Relaxed point defects in K2TaNbO6 (P-1)

Each is one defect in a periodic cell, named by the atoms that it adds and removes. Nearby atoms may have rearranged, and its site needn't be the most stable one. Unless it was free, the lattice is the bulk crystal's, which may come from another functional.

Ta in place of one O atom (K12Nb6O35Ta7, charge +5), loosely relaxed in r2SCAN:
60
Lattice="3.85 4.5028 7.8843 5.7409 -8.0988 0.0258 5.6212 3.6243 -7.9198" pbc="T T T"
K 7.828 0.898 -7.121
O 9.983 -3.119 -6.041
O 7.093 3.09 -5.759
Ta 10.818 -1.412 -5.531
Nb 8.235 -3.51 -5.263
O 7.017 -0.093 -4.46
K 5.109 1.786 -4.161
O 6.906 -2.732 -3.888
O 9.556 -1.671 -3.911
O 9.045 -4.321 -3.547
O 8.584 3.903 -3.365
Nb 7.849 -0.765 -2.884
Ta 9.943 -3.041 -2.537
Ta 5.48 -2.957 -2.4
Ta 7.103 4.541 -2.324
O 8.726 0.645 -2.216
O 11.665 -1.935 -2.122
O 3.605 0.688 -2.115
O 5.498 3.612 -2.007
O 6.382 -1.194 -1.802
O 8.312 5.873 -1.623
O 3.908 -2.244 -1.546
O 8.779 -2.297 -1.398
O 10.586 3.864 -1.375
O 6.199 -4.187 -1.318
K 8.451 -5.47 -0.611
K 8.158 2.367 -0.438
K 10.089 -0.244 -0.101
K 9.317 7.999 0.029
K 5 -0.203 0.11
K 7.385 -2.84 0.86
K 6.709 5.317 1.049
O 9.95 -3.934 1.146
O 4.599 -3.787 1.306
O 9.067 4.319 1.275
O 11.322 2.402 1.48
O 6.377 2.266 1.555
O 6.864 -5.75 1.733
O 3.813 1.314 1.825
O 8.915 1.35 1.793
O 11.542 -0.563 1.957
O 6.717 -0.658 2.112
Ta 4.83 3.016 2.345
Ta 9.736 3.097 2.397
Nb 2.171 1.012 2.684
Nb 7.327 0.877 2.783
O 6.261 -3.852 3.617
O 5.793 4.214 3.557
O 3.26 3.001 3.793
O 8.328 2.993 3.841
K 4.833 -1.628 3.958
O 5.692 1.498 3.998
K 10.21 -1.629 4.261
O 8.289 0.3 4.383
Nb 7.564 -4.34 4.888
Nb 6.889 3.639 5.115
Ta 4.498 1.569 5.486
O 8.067 -2.897 5.772
O 5.256 3.162 6.194
K 7.369 -0.712 7.071

Ta in place of one O atom (K12Nb6O35Ta7, charge -1), loosely relaxed in r2SCAN:
60
Lattice="3.85 4.5028 7.8843 5.7409 -8.0988 0.0258 5.6212 3.6243 -7.9198" pbc="T T T"
K 7.879 0.748 -7.309
O 9.952 -3.223 -6.101
O 7.182 2.898 -5.989
Ta 10.897 -1.526 -5.556
Nb 8.342 -3.553 -5.075
O 6.993 -0.104 -4.211
K 5.105 1.848 -4.129
O 9.463 -1.558 -4.007
O 6.882 -2.777 -3.831
O 9.317 -4.126 -3.501
K 10.526 1.681 -3.544
Nb 12.88 -1.1 -2.982
Ta 7.223 4.384 -2.797
Nb 7.899 -0.882 -2.644
Ta 10.361 -2.713 -2.473
Ta 5.39 -3.038 -2.438
O 3.618 0.67 -2.065
O 11.103 -0.982 -1.933
O 8.503 0.633 -1.882
O 6.323 -1.358 -1.688
O 5.585 3.904 -1.72
O 3.858 -2.311 -1.563
O 10.729 3.752 -1.626
O 8.397 5.394 -1.478
O 6.097 -4.34 -1.41
O 8.79 -2.273 -1.412
K 8.626 -5.224 -0.767
K 8.283 2.714 -0.43
K 4.904 -0.141 0.114
K 9.192 7.637 0.073
K 9.766 -0.522 0.338
K 7.187 -2.887 0.797
K 6.68 5.307 0.803
O 4.592 -3.889 1.277
O 9.853 -3.592 1.341
O 6.78 -5.852 1.394
O 9.168 4.461 1.447
O 6.366 2.449 1.505
O 3.799 1.632 1.618
O 11.376 2.445 1.606
O 8.914 1.502 1.773
O 6.744 -0.511 1.943
O 11.597 -0.629 2.172
Ta 4.713 3.163 2.387
Nb 2.103 0.913 2.486
Ta 9.845 3.165 2.519
Nb 7.272 1.055 2.681
O 6.42 -3.901 3.36
O 5.974 4.389 3.492
O 8.375 2.967 3.894
O 3.483 3.174 3.885
O 5.868 1.771 3.959
O 3.432 0.383 4.055
K 9.731 -2.014 4.306
O 8.24 0.278 4.255
Nb 6.817 3.655 5.076
Ta 4.417 1.503 5.345
O 8.018 -3.329 5.978
O 5.24 3.188 6.115
K 7.405 -1.053 7.153

Ta in place of one O atom (K12Nb6O35Ta7, charge -3), loosely relaxed in r2SCAN:
60
Lattice="3.85 4.5028 7.8843 5.7409 -8.0988 0.0258 5.6212 3.6243 -7.9198" pbc="T T T"
K 7.841 0.738 -7.285
O 9.947 -3.096 -6.196
O 7.063 2.885 -6.009
Ta 10.941 -1.455 -5.535
Nb 8.36 -3.502 -5.16
O 9.4 -1.405 -4.16
K 5.084 1.841 -4.193
O 6.873 -0.153 -4.127
O 6.883 -2.849 -3.862
O 8.983 3.933 -3.874
O 9.393 -4.055 -3.625
K 10.586 1.67 -3.524
Nb 12.88 -1.089 -3.022
Ta 7.144 4.381 -2.764
Ta 10.422 -2.571 -2.651
Nb 8.079 -0.995 -2.608
Ta 5.454 -3.043 -2.395
O 3.601 0.615 -2.019
O 11.186 -0.917 -1.88
O 8.602 0.575 -1.867
O 6.369 -1.474 -1.649
O 10.591 3.745 -1.57
O 5.591 4.025 -1.587
O 3.865 -2.378 -1.53
O 8.274 5.592 -1.515
O 6.12 -4.41 -1.413
O 8.834 -2.399 -1.345
K 8.801 -5.106 -0.834
K 8.286 2.663 -0.406
K 9.185 7.83 -0.055
K 4.98 -0.134 0.1
K 9.765 -0.589 0.338
K 6.619 5.269 0.734
K 7.2 -2.899 0.754
O 4.632 -3.747 1.343
O 6.8 -5.864 1.402
O 9.852 -3.607 1.46
O 6.36 2.406 1.541
O 9.08 4.442 1.491
O 3.776 1.593 1.642
O 11.328 2.496 1.582
O 8.903 1.451 1.798
O 6.742 -0.558 1.993
O 11.681 -0.603 2.066
Ta 4.725 3.094 2.431
Nb 2.051 0.871 2.52
Ta 9.818 3.179 2.58
Nb 7.291 1.003 2.749
O 6.58 -3.824 3.28
O 5.981 4.336 3.545
O 8.326 2.87 3.923
O 5.822 1.704 3.99
O 3.524 3.125 3.959
K 9.686 -2.033 4.18
O 8.232 0.233 4.302
Nb 6.802 3.584 5.131
Ta 4.298 1.485 5.348
O 7.972 -3.175 5.852
O 5.233 3.126 6.163
K 7.401 -0.956 7.13

Ta in place of one O atom (K12Nb6O35Ta7, charge +2, atomic moments summing to 0.8 μB), loosely relaxed in r2SCAN:
60
Lattice="3.85 4.5028 7.8843 5.7409 -8.0988 0.0258 5.6212 3.6243 -7.9198" pbc="T T T"
K 7.833 0.844 -7.144
O 9.936 -3.171 -6.115
O 7.068 2.999 -5.725
Ta 10.827 -1.471 -5.552
Nb 8.259 -3.553 -5.222
O 7.058 -0.158 -4.402
O 9.512 -1.665 -3.972
K 5.182 1.775 -4.049
O 6.894 -2.78 -3.882
O 9.118 -4.316 -3.554
O 8.778 4.056 -3.489
Nb 7.929 -0.811 -2.798
Ta 10.11 -3.041 -2.553
Ta 7.155 4.73 -2.509
Ta 5.462 -2.971 -2.413
O 8.659 0.715 -2.186
O 3.563 0.664 -2.091
O 11.64 -1.76 -1.966
O 5.553 3.697 -1.891
O 6.396 -1.244 -1.775
O 3.915 -2.265 -1.533
O 6.199 -4.221 -1.353
O 8.894 -2.154 -1.434
O 10.765 3.722 -1.413
O 8.485 5.473 -1.305
K 8.478 -5.427 -0.61
K 8.104 2.539 -0.451
K 10.35 0.017 -0.257
K 5.031 -0.012 0.057
K 9.225 7.73 0.106
K 7.362 -2.788 0.8
K 6.655 5.282 0.94
O 9.899 -3.866 1.198
O 4.534 -3.842 1.297
O 9.085 4.369 1.392
O 6.816 -5.748 1.545
O 11.302 2.36 1.495
O 6.325 2.288 1.557
O 3.752 1.414 1.832
O 8.864 1.384 1.763
O 11.511 -0.596 1.99
O 6.633 -0.614 2.099
Ta 4.742 3.041 2.387
Ta 9.761 3.083 2.446
Nb 2.02 1.006 2.674
Nb 7.278 0.922 2.769
O 6.197 -3.75 3.464
O 5.874 4.26 3.525
K 4.58 -1.689 3.682
O 3.344 3.212 3.839
O 8.352 2.962 3.882
O 5.764 1.609 4.037
K 10.058 -1.761 4.259
O 8.279 0.288 4.35
Nb 7.423 -4.371 4.794
Nb 6.831 3.616 5.108
Ta 4.513 1.449 5.552
O 7.968 -3.134 6.012
O 5.263 3.134 6.209
K 7.493 -0.834 7.09

Ta in place of one O atom (K12Nb6O35Ta7, charge +4, atomic moments summing to 0.7 μB), loosely relaxed in r2SCAN:
60
Lattice="3.85 4.5028 7.8843 5.7409 -8.0988 0.0258 5.6212 3.6243 -7.9198" pbc="T T T"
K 7.826 0.886 -7.131
O 9.975 -3.143 -6.071
O 7.114 3.088 -5.778
Ta 10.808 -1.431 -5.523
Nb 8.256 -3.536 -5.25
O 7.039 -0.128 -4.44
K 5.176 1.794 -4.109
O 6.899 -2.762 -3.891
O 9.537 -1.702 -3.936
O 9.064 -4.345 -3.552
O 8.575 3.942 -3.392
Nb 7.886 -0.799 -2.858
Ta 9.996 -3.086 -2.52
Ta 5.479 -2.97 -2.407
Ta 7.081 4.623 -2.382
O 8.717 0.648 -2.203
O 11.622 -1.856 -2.074
O 3.617 0.685 -2.111
O 6.389 -1.222 -1.8
O 5.477 3.651 -1.845
O 8.351 5.872 -1.563
O 3.916 -2.248 -1.545
O 8.805 -2.266 -1.412
O 10.579 3.859 -1.4
O 6.193 -4.208 -1.33
K 8.471 -5.455 -0.615
K 8.149 2.433 -0.464
K 10.123 -0.227 -0.121
K 9.308 7.964 0.024
K 5.018 -0.163 0.09
K 7.362 -2.835 0.84
K 6.71 5.31 1.011
O 9.926 -3.894 1.181
O 4.571 -3.814 1.31
O 9.083 4.328 1.305
O 6.369 2.284 1.549
O 11.323 2.382 1.485
O 6.848 -5.746 1.688
O 3.81 1.348 1.8
O 8.898 1.358 1.775
O 11.538 -0.583 1.969
O 6.698 -0.644 2.102
Ta 4.817 3.035 2.356
Ta 9.753 3.085 2.407
Nb 2.155 1.035 2.664
Nb 7.313 0.894 2.772
O 6.247 -3.837 3.581
O 5.824 4.229 3.551
O 3.299 3.014 3.798
O 8.335 2.977 3.845
K 4.808 -1.624 3.955
O 5.691 1.523 3.994
K 10.153 -1.672 4.266
O 8.274 0.298 4.371
Nb 7.523 -4.391 4.871
Nb 6.894 3.638 5.112
Ta 4.475 1.585 5.486
O 8.063 -2.966 5.812
O 5.279 3.167 6.195
K 7.368 -0.752 7.067

Ta in place of one O atom (K12Nb6O35Ta7, charge +6, atomic moments summing to 0.7 μB), loosely relaxed in r2SCAN:
60
Lattice="3.85 4.5028 7.8843 5.7409 -8.0988 0.0258 5.6212 3.6243 -7.9198" pbc="T T T"
K 7.818 0.872 -7.154
O 10.012 -3.123 -6.015
O 7.159 3.083 -5.856
Ta 10.799 -1.397 -5.513
Nb 8.24 -3.499 -5.274
O 7.02 -0.101 -4.489
K 5.189 1.791 -4.116
O 6.912 -2.749 -3.892
O 9.545 -1.689 -3.91
O 9.064 -4.356 -3.541
O 8.424 3.934 -3.379
Nb 7.854 -0.767 -2.913
Ta 9.915 -3.076 -2.525
Ta 5.494 -2.957 -2.395
O 11.685 -1.976 -2.326
O 8.747 0.629 -2.24
O 3.634 0.705 -2.124
Ta 7.105 4.552 -2.147
O 6.389 -1.189 -1.826
O 5.488 3.65 -1.835
O 3.917 -2.23 -1.551
O 8.285 5.952 -1.575
O 8.76 -2.316 -1.401
O 10.462 3.858 -1.435
O 6.197 -4.18 -1.304
K 8.444 -5.472 -0.609
K 8.155 2.282 -0.432
K 9.992 -0.317 -0.028
K 15.091 -0.001 0.015
K 5.03 -0.258 0.105
K 7.379 -2.848 0.873
O 9.956 -3.907 1.174
O 9.071 4.271 1.22
K 6.759 5.335 1.218
O 4.588 -3.802 1.296
O 11.329 2.387 1.463
O 6.381 2.276 1.559
O 3.816 1.31 1.713
O 6.872 -5.764 1.817
O 8.914 1.333 1.812
O 11.541 -0.549 1.955
O 6.723 -0.664 2.125
Ta 4.846 3.023 2.342
Ta 9.736 3.085 2.378
Nb 2.25 0.983 2.616
Nb 7.325 0.869 2.799
O 6.286 -3.816 3.601
O 5.753 4.2 3.591
O 3.231 2.901 3.8
O 8.322 3.014 3.824
K 4.837 -1.599 4.003
O 5.64 1.472 3.974
K 10.247 -1.583 4.262
O 8.274 0.311 4.401
Nb 7.591 -4.287 4.866
Nb 6.924 3.653 5.122
Ta 4.478 1.632 5.471
O 8.112 -2.828 5.693
O 5.28 3.159 6.213
K 7.311 -0.687 7.036

Ta in place of one O atom (K12Nb6O35Ta7, charge -2, atomic moments summing to 0.7 μB), loosely relaxed in r2SCAN:
60
Lattice="3.85 4.5028 7.8843 5.7409 -8.0988 0.0258 5.6212 3.6243 -7.9198" pbc="T T T"
K 7.839 0.765 -7.253
O 9.95 -3.036 -6.237
O 7.066 2.917 -5.98
Ta 10.926 -1.404 -5.567
Nb 8.367 -3.485 -5.196
O 9.436 -1.385 -4.167
K 5.082 1.826 -4.175
O 6.885 -0.167 -4.122
O 6.896 -2.862 -3.875
O 8.937 3.947 -3.813
O 9.42 -4.046 -3.674
K 10.484 1.682 -3.584
Nb 12.915 -0.988 -2.994
Ta 10.45 -2.606 -2.688
Ta 7.115 4.367 -2.685
Nb 8.088 -1.016 -2.621
Ta 5.462 -3.053 -2.399
O 3.582 0.605 -2.032
O 11.199 -0.913 -1.939
O 8.605 0.547 -1.869
O 6.396 -1.493 -1.653
O 5.594 3.964 -1.562
O 8.277 5.669 -1.57
O 3.872 -2.386 -1.534
O 10.572 3.719 -1.517
O 6.126 -4.422 -1.422
O 8.883 -2.425 -1.38
K 8.786 -5.131 -0.826
K 8.285 2.619 -0.393
K 9.21 7.859 -0.04
K 4.979 -0.16 0.091
K 9.772 -0.589 0.321
K 7.242 -2.886 0.739
K 6.618 5.24 0.782
O 4.644 -3.694 1.311
O 9.843 -3.651 1.448
O 6.831 -5.808 1.458
O 9.08 4.444 1.491
O 6.342 2.392 1.556
O 11.324 2.508 1.571
O 3.758 1.539 1.653
O 8.905 1.447 1.807
O 6.765 -0.562 1.97
O 11.704 -0.588 2.03
Ta 4.7 3.056 2.426
Nb 2.029 0.894 2.562
Ta 9.814 3.178 2.578
Nb 7.293 0.989 2.747
O 6.551 -3.786 3.319
O 5.916 4.291 3.568
O 8.317 2.876 3.921
O 3.433 3.05 3.934
O 5.79 1.658 4.004
K 9.771 -1.956 4.169
O 8.23 0.233 4.303
Nb 6.801 3.566 5.134
Ta 4.326 1.461 5.391
O 8.005 -3.119 5.851
O 5.231 3.094 6.182
K 7.383 -0.909 7.121

Ta in place of one O atom (K12Nb6O35Ta7, charge -4, atomic moments summing to 0.8 μB), loosely relaxed in r2SCAN:
60
Lattice="3.85 4.5028 7.8843 5.7409 -8.0988 0.0258 5.6212 3.6243 -7.9198" pbc="T T T"
K 7.864 0.705 -7.288
O 9.971 -3.096 -6.167
O 7.11 2.869 -6.066
Ta 10.962 -1.485 -5.502
Nb 8.317 -3.532 -5.194
O 9.389 -1.376 -4.152
K 5.069 1.869 -4.247
O 6.857 -0.129 -4.117
O 6.863 -2.812 -3.854
O 9.395 -4.039 -3.633
K 10.572 1.627 -3.503
Nb 12.862 -1.08 -3.022
Ta 7.133 4.391 -2.781
Ta 10.391 -2.578 -2.666
Nb 8.075 -1.001 -2.595
Ta 5.458 -3.039 -2.404
O 3.616 0.614 -2.002
O 11.181 -0.909 -1.88
O 8.593 0.572 -1.842
O 6.352 -1.485 -1.624
O 10.623 3.727 -1.591
O 5.591 4.043 -1.586
O 3.854 -2.387 -1.54
O 8.318 5.531 -1.491
O 6.125 -4.422 -1.44
O 8.828 -2.379 -1.312
K 8.808 -5.096 -0.835
K 8.276 2.686 -0.419
K 9.146 7.782 -0.021
K 4.91 -0.232 0.147
K 9.751 -0.59 0.351
K 6.597 5.26 0.698
K 7.189 -2.915 0.764
O 6.826 -5.851 1.386
O 4.654 -3.748 1.374
O 9.835 -3.597 1.476
O 6.366 2.431 1.543
O 11.312 2.535 1.548
O 9.071 4.463 1.493
O 3.798 1.609 1.63
O 8.906 1.464 1.794
O 11.683 -0.665 2.049
O 6.762 -0.542 1.962
Ta 4.72 3.101 2.437
Nb 2.057 0.869 2.491
Ta 9.833 3.201 2.578
Nb 7.298 1.019 2.734
O 6.603 -3.796 3.277
O 5.98 4.353 3.558
O 8.318 2.881 3.92
O 3.375 0.33 4.042
O 5.83 1.715 3.981
O 3.541 3.118 3.97
K 9.656 -2.034 4.167
O 8.227 0.24 4.284
Nb 6.809 3.593 5.13
Ta 4.314 1.48 5.35
O 7.982 -3.166 5.874
O 5.241 3.124 6.169
K 7.432 -0.969 7.182

Ta in place of one K atom (K11Nb6O36Ta7, charge +4), loosely relaxed in r2SCAN:
60
Lattice="3.85 4.5028 7.8843 5.7409 -8.0988 0.0258 5.6212 3.6243 -7.9198" pbc="T T T"
K 7.689 0.831 -7.157
O 9.92 -2.95 -6.264
O 6.936 3.132 -5.892
Ta 10.808 -1.538 -5.418
Nb 8.325 -3.535 -5.057
O 6.997 -0.233 -4.398
O 11.942 -2.615 -4.053
O 9.53 -1.29 -4.045
K 5.296 1.818 -4.011
K 10.417 1.705 -3.792
O 6.95 -2.943 -3.704
O 8.644 3.786 -3.686
O 9.593 -4.004 -3.618
Nb 13.215 -0.856 -2.875
Nb 7.942 -0.756 -2.757
Ta 10.533 -2.767 -2.4
Ta 5.529 -2.884 -2.192
O 3.427 0.533 -2.14
O 8.535 0.778 -2.084
O 11.53 -1.066 -1.973
O 6.286 -1.132 -1.854
O 8.265 5.844 -1.695
O 8.969 -2.089 -1.578
O 10.392 3.684 -1.47
O 3.911 -2.332 -1.446
O 5.448 4.154 -1.252
K 8.794 -5.281 -1.058
K 7.762 2.803 -0.655
O 6.567 -3.53 -0.627
K 5.959 -7.87 -0.193
K 10.052 -0.004 0.034
K 4.987 -0.34 0.23
K 6.844 5.554 0.669
Ta 7.218 -3.532 1.305
O 6.928 -5.464 1.387
O 8.992 4.24 1.399
O 9.115 -3.896 1.457
O 5.093 -3.575 1.515
O 6.177 1.942 1.524
O 3.562 1.369 1.577
O 11.241 2.261 1.594
O 8.761 1.294 1.887
O 7.11 -1.084 2.095
O 11.653 -0.614 2.203
Ta 4.718 2.808 2.352
Ta 9.702 3.027 2.494
Nb 2.107 0.933 2.762
Nb 7.319 0.616 2.856
O 6.865 -3.702 3.248
O 5.776 4.063 3.385
K 9.763 -1.907 3.641
O 5.577 1.379 3.848
O 3.312 2.762 3.784
O 8.383 2.83 4.013
O 8.321 0.271 4.531
Nb 6.767 3.487 5.045
Ta 4.185 1.371 5.388
O 8.241 -2.936 5.669
O 5.221 2.942 6.049
K 7.126 -0.929 7.077

Ta in place of one K atom (K11Nb6O36Ta7, charge +3, atomic moments summing to 0.8 μB), loosely relaxed in r2SCAN:
60
Lattice="3.85 4.5028 7.8843 5.7409 -8.0988 0.0258 5.6212 3.6243 -7.9198" pbc="T T T"
K 7.71 0.825 -7.173
O 9.948 -2.961 -6.245
O 6.955 3.115 -5.898
Ta 10.885 -1.533 -5.421
Nb 8.346 -3.518 -5.077
O 7.002 -0.219 -4.413
O 9.547 -1.324 -4.052
O 11.926 -2.68 -4.013
K 5.311 1.827 -3.971
K 10.434 1.713 -3.806
O 6.944 -2.912 -3.746
O 8.648 3.789 -3.7
O 9.554 -4.036 -3.605
Nb 13.193 -0.863 -2.859
Nb 7.954 -0.768 -2.774
Ta 10.522 -2.801 -2.399
Ta 5.54 -2.894 -2.214
O 3.427 0.535 -2.117
O 8.551 0.771 -2.101
O 6.3 -1.119 -1.871
O 11.53 -1.118 -1.915
O 8.265 5.803 -1.683
O 8.959 -2.105 -1.584
O 3.908 -2.326 -1.469
O 10.415 3.675 -1.487
O 5.423 4.106 -1.252
K 8.717 -5.274 -0.998
O 6.495 -3.574 -0.717
K 7.777 2.806 -0.659
K 5.996 -7.831 -0.187
K 10.023 -0.034 0.035
K 5.012 -0.353 0.234
K 6.811 5.535 0.66
Ta 7.223 -3.446 1.324
O 6.926 -5.53 1.413
O 9.007 4.261 1.387
O 9.138 -3.865 1.5
O 5.111 -3.556 1.522
O 6.17 2.019 1.511
O 3.588 1.357 1.591
O 11.251 2.28 1.571
O 8.758 1.316 1.862
O 7.092 -1.059 2.085
O 11.649 -0.593 2.178
Ta 4.696 2.844 2.352
Ta 9.712 3.038 2.479
Nb 2.096 0.945 2.741
Nb 7.315 0.645 2.85
O 6.812 -3.743 3.346
O 5.756 4.088 3.408
K 9.75 -1.896 3.645
O 5.588 1.394 3.843
O 3.304 2.757 3.804
O 8.351 2.842 3.969
O 8.314 0.26 4.501
Nb 6.761 3.492 5.053
Ta 4.176 1.365 5.382
O 8.254 -2.958 5.702
O 5.211 2.946 6.049
K 7.193 -0.899 7.082

Nb in place of one O atom (K12Nb7O35Ta6, charge +1), loosely relaxed in r2SCAN:
60
Lattice="3.85 4.5028 7.8843 5.7409 -8.0988 0.0258 5.6212 3.6243 -7.9198" pbc="T T T"
K 7.856 0.86 -7.152
O 9.946 -3.142 -6.131
O 7.018 2.946 -5.743
Ta 10.871 -1.478 -5.498
Nb 8.288 -3.548 -5.224
O 7.057 -0.174 -4.387
K 5.124 1.739 -4.097
O 9.51 -1.696 -3.963
O 6.896 -2.798 -3.897
O 9.131 -4.334 -3.583
O 8.894 4.043 -3.628
Nb 13.081 -0.848 -2.991
Nb 7.954 -0.84 -2.789
Nb 7.095 4.564 -2.627
Ta 10.144 -3.104 -2.518
Ta 5.461 -2.984 -2.424
O 8.664 0.699 -2.172
O 3.571 0.657 -2.087
O 11.62 -1.808 -1.92
O 6.409 -1.269 -1.773
O 5.456 3.584 -1.803
O 3.926 -2.285 -1.533
O 8.407 5.756 -1.52
O 6.19 -4.246 -1.366
O 8.903 -2.165 -1.427
O 10.624 3.789 -1.386
K 8.489 -5.436 -0.577
K 8.115 2.576 -0.471
K 10.339 -0.025 -0.248
K 5.044 0.023 0.045
K 9.249 7.811 0.064
K 7.332 -2.794 0.793
K 6.635 5.284 0.819
O 9.879 -3.815 1.239
O 4.592 -3.814 1.372
O 9.076 4.369 1.383
O 6.324 2.315 1.545
O 11.306 2.37 1.485
O 6.833 -5.746 1.573
O 8.86 1.395 1.746
O 3.744 1.47 1.799
O 11.554 -0.592 1.966
O 6.626 -0.592 2.099
Ta 4.726 3.047 2.384
Ta 9.771 3.086 2.439
Nb 2.008 0.936 2.7
Nb 7.271 0.952 2.764
O 5.9 4.282 3.514
O 6.268 -3.828 3.577
K 4.769 -1.695 3.863
O 8.367 2.947 3.878
O 3.378 3.225 3.894
O 5.798 1.656 4.043
K 10.018 -1.787 4.229
O 8.275 0.28 4.333
Nb 6.824 3.616 5.096
Ta 4.426 1.504 5.501
O 7.887 -3.076 6.048
O 5.282 3.163 6.198
K 7.425 -0.769 7.133

Nb in place of one O atom (K12Nb7O35Ta6, charge +3), loosely relaxed in r2SCAN:
60
Lattice="3.85 4.5028 7.8843 5.7409 -8.0988 0.0258 5.6212 3.6243 -7.9198" pbc="T T T"
K 7.943 0.792 -7.091
O 10.077 -3.067 -6.193
O 7.011 2.913 -5.822
Ta 10.864 -1.493 -5.441
Nb 8.39 -3.545 -5.176
Nb 7.625 4.332 -4.919
O 7.001 -0.247 -4.404
K 5.089 1.673 -4.173
O 9.6 -1.456 -3.955
O 6.907 -2.918 -3.93
O 11.93 -2.992 -3.772
K 10.606 1.766 -3.777
O 9.396 -4.192 -3.614
O 8.942 3.879 -3.603
Nb 7.961 -0.846 -2.805
Nb 13.061 -1.013 -2.552
Ta 5.47 -3.009 -2.486
Ta 10.418 -3.043 -2.38
O 3.612 0.599 -2.112
O 8.564 0.69 -2.111
O 6.361 -1.312 -1.826
O 11.453 -1.436 -1.666
O 3.906 -2.318 -1.568
O 8.861 -2.278 -1.583
O 8.338 5.721 -1.531
O 6.149 -4.264 -1.389
O 10.651 3.82 -1.378
O 5.283 3.787 -1.3
K 8.51 -5.315 -1.087
K 7.837 2.838 -0.784
K 10.241 0.234 -0.113
K 5.011 0.174 0.041
K 9.33 7.809 0.069
K 7.144 -2.414 0.419
K 6.579 5.31 0.7
O 9.069 4.32 1.313
O 4.827 -3.773 1.39
O 9.676 -3.784 1.397
O 6.219 2.218 1.447
O 11.349 2.332 1.493
O 8.788 1.374 1.695
O 3.402 1.652 1.834
O 11.682 -0.591 2.021
O 6.55 -0.619 2.135
Nb 8.065 -4.731 2.25
Ta 9.762 3.045 2.362
Ta 4.919 3.04 2.503
Nb 7.274 0.899 2.757
O 5.931 4.321 3.477
O 6.664 -3.993 3.57
O 8.328 2.88 3.824
O 5.705 1.683 3.967
O 3.323 3.108 3.998
K 9.956 -1.768 4.075
O 8.21 0.234 4.327
Nb 6.867 3.544 5.133
Ta 4.346 1.472 5.517
O 7.921 -3.058 6.036
O 5.238 3.149 6.117
K 7.458 -0.75 7.179

Nb in place of one O atom (K12Nb7O35Ta6, charge +5), loosely relaxed in r2SCAN:
60
Lattice="3.85 4.5028 7.8843 5.7409 -8.0988 0.0258 5.6212 3.6243 -7.9198" pbc="T T T"
K 8.016 0.778 -7.082
O 9.994 -3.222 -6.239
O 7.306 3.042 -5.917
Nb 8.193 -3.557 -5.226
Ta 10.955 -2.03 -5.209
O 6.97 -0.161 -4.507
O 9.56 -1.335 -4.184
K 5.133 1.747 -4.061
O 6.843 -2.82 -3.976
O 11.812 -3.234 -3.881
O 9.31 -4.14 -3.695
O 9.03 3.81 -3.573
Nb 7.914 -0.754 -2.915
Ta 5.443 -2.902 -2.504
Nb 13.107 -1.086 -2.449
Ta 10.305 -3.16 -2.32
O 8.553 0.756 -2.211
O 3.604 0.645 -2.104
O 6.333 -1.173 -1.91
O 8.812 -2.209 -1.727
O 11.449 -1.619 -1.714
O 3.901 -2.251 -1.527
O 8.342 5.588 -1.519
O 6.139 -4.13 -1.424
O 10.76 3.796 -1.343
O 5.009 3.673 -1.177
K 8.229 -5.487 -0.971
K 7.768 2.843 -0.805
K 10.344 0.424 -0.306
K 5.048 0.382 -0.005
K 7.338 -2.128 0.326
K 9.229 7.374 0.317
K 6.472 5.318 0.745
O 6.232 -4.681 1.241
O 9.034 4.42 1.26
O 6.205 2.366 1.491
O 11.315 2.381 1.456
O 8.753 1.436 1.628
O 3.298 1.906 1.689
O 9.573 -3.637 1.764
O 11.424 -0.58 1.994
O 6.495 -0.535 2.131
Nb 7.868 -4.541 2.236
Ta 9.696 3.124 2.302
Ta 4.942 3.093 2.609
Nb 7.282 0.955 2.748
Nb 2.218 0.784 2.996
O 5.898 4.386 3.541
O 6.619 -4.076 3.704
O 8.271 2.954 3.787
O 5.664 1.716 3.961
O 3.218 2.97 3.957
K 9.925 -1.712 4.062
K 5.099 -1.855 4.211
O 8.194 0.305 4.316
Nb 6.853 3.589 5.188
Ta 4.401 1.425 5.569
O 5.208 3.143 6.144
O 7.903 -3.192 6.275
K 7.605 -0.786 7.178

Nb in place of one O atom (K12Nb7O35Ta6, charge -1), loosely relaxed in r2SCAN:
60
Lattice="3.85 4.5028 7.8843 5.7409 -8.0988 0.0258 5.6212 3.6243 -7.9198" pbc="T T T"
K 7.825 0.768 -7.323
O 9.979 -3.201 -6.075
O 7.138 2.943 -5.983
Ta 10.897 -1.498 -5.515
Nb 8.38 -3.565 -5.046
O 7.011 -0.141 -4.227
K 5.015 1.741 -4.186
O 9.515 -1.572 -3.96
O 6.904 -2.807 -3.814
K 10.579 1.734 -3.591
O 9.373 -4.165 -3.472
Nb 12.942 -1.147 -2.909
Nb 7.256 4.284 -2.925
Nb 7.935 -0.887 -2.658
Ta 5.406 -3.03 -2.416
Ta 10.419 -2.8 -2.408
O 3.568 0.632 -2.032
O 8.568 0.632 -1.919
O 11.249 -1.109 -1.792
O 6.352 -1.353 -1.69
O 10.526 3.754 -1.632
O 3.862 -2.323 -1.535
O 5.626 3.947 -1.543
O 8.27 5.612 -1.532
O 6.097 -4.322 -1.367
O 8.834 -2.259 -1.412
K 8.601 -5.233 -0.792
K 8.189 2.725 -0.443
K 9.187 7.733 0.012
K 4.945 -0.122 0.098
K 9.839 -0.459 0.312
K 6.688 5.332 0.73
K 7.209 -2.878 0.817
O 4.567 -3.87 1.331
O 6.791 -5.791 1.409
O 9.879 -3.531 1.378
O 9.164 4.419 1.446
O 3.8 1.699 1.511
O 6.374 2.439 1.522
O 11.378 2.397 1.617
O 8.887 1.481 1.771
O 6.696 -0.534 2.013
O 11.651 -0.64 2.19
Nb 2.149 0.956 2.41
Ta 4.741 3.19 2.37
Ta 9.836 3.117 2.516
Nb 7.252 1.038 2.722
O 6.43 -3.938 3.445
O 5.989 4.372 3.5
O 3.459 0.318 3.881
O 8.379 2.95 3.914
O 3.481 3.168 3.857
O 5.835 1.747 3.969
K 9.712 -2.009 4.21
O 8.245 0.277 4.286
Nb 6.781 3.609 5.107
Ta 4.271 1.505 5.282
O 8.005 -3.24 5.911
O 5.195 3.151 6.106
K 7.352 -0.995 7.141
